Relaxed structures from a DFT study of the reaction Sb(CH3)3(g) → Sb(CH3)2* + CH3* (dissociative adsorption) at two bonded surface atoms (bare Ge and bare Ge) on otherwise H-covered Ge(110)

They can include metastable forms and reference structures, such as a clean host or a free molecule. Learned potentials proposed many of the starting structures, and made any amorphous part.

A slab (C3Ge60H31Sb), relaxed in r2SCAN+rVV10 with the first 24 atoms held:
95
Lattice="12.0007 0 0 0 11.3144 0 0 0 27.5" pbc="T T F"
H 0 0.889 6
H 4 0.889 6
H 8.001 0.889 6
H 2 3.354 6
H 6 3.354 6
H 10.001 3.354 6
H 0 6.546 6
H 4 6.546 6
H 8.001 6.546 6
H 2 9.011 6
H 6 9.011 6
H 10.001 9.011 6
Ge 0 0 7.257
Ge 4 0 7.257
Ge 8.001 0 7.257
Ge 2 4.243 7.257
Ge 6 4.243 7.257
Ge 10.001 4.243 7.257
Ge 0 5.657 7.257
Ge 4 5.657 7.257
Ge 8.001 5.657 7.257
Ge 2 9.9 7.257
Ge 6 9.9 7.257
Ge 10.001 9.9 7.257
Ge 0 1.418 9.23
Ge 4.002 1.416 9.234
Ge 7.997 1.415 9.238
Ge 2.001 2.827 9.239
Ge 5.999 2.83 9.235
Ge 9.998 2.827 9.237
Ge 0.002 7.074 9.234
Ge 4 7.067 9.248
Ge 7.999 7.073 9.234
Ge 2.004 8.483 9.236
Ge 5.998 8.483 9.235
Ge 9.999 8.484 9.235
Ge 7.992 0.002 11.234
Ge 5.991 4.245 11.223
Ge 2.009 4.25 11.232
Ge 9.994 4.25 11.223
Ge 0.001 5.657 11.224
Ge 7.991 5.66 11.225
Ge 2.006 9.893 11.232
Ge 5.998 9.887 11.234
Ge 9.997 9.905 11.223
Ge 0.006 11.309 11.211
Ge 4.005 11.309 11.22
Ge 4.002 5.675 11.264
Ge 4.025 1.419 13.204
Ge 7.982 1.429 13.221
Ge 11.988 1.42 13.192
Ge 2.009 2.803 13.221
Ge 9.992 2.829 13.211
Ge 5.997 2.869 13.236
Ge 0.007 7.091 13.203
Ge 7.992 7.066 13.222
Ge 2.032 8.473 13.224
Ge 5.973 8.459 13.221
Ge 9.987 8.477 13.205
Ge 3.996 6.999 13.333
Ge 2.158 4.436 15.05
Ge 11.97 11.295 15.141
Ge 5.903 4.334 15.188
Ge 9.999 4.262 15.178
Ge 0.011 5.634 15.161
Ge 7.978 5.625 15.186
Ge 1.987 9.929 15.187
Ge 6.001 9.901 15.187
Ge 9.979 9.905 15.171
Ge 4.005 11.296 15.169
Ge 7.988 11.303 15.186
Ge 4.053 5.96 15.611
H 4.019 0.897 16.423
H 11.907 0.915 16.366
H 6.059 3.363 16.387
H 10.033 3.369 16.441
H 0.027 6.538 16.413
H 8.024 6.539 16.43
H 10.004 9.026 16.438
H 7.998 0.867 16.455
H 5.99 9.03 16.459
H 1.977 9.063 16.464
Sb 2.115 3.276 17.541
H 1.949 0.578 17.884
H 4.656 2.717 18.253
H 4.426 4.481 18.272
H 11.886 4.527 18.435
H 0.477 1.349 18.524
C 1.56 1.414 18.461
C 3.985 3.523 18.542
H 1.285 5.607 18.61
C 0.927 4.587 18.744
H 2.002 1.427 19.457
H 3.784 3.484 19.612
H 1.027 4.286 19.787
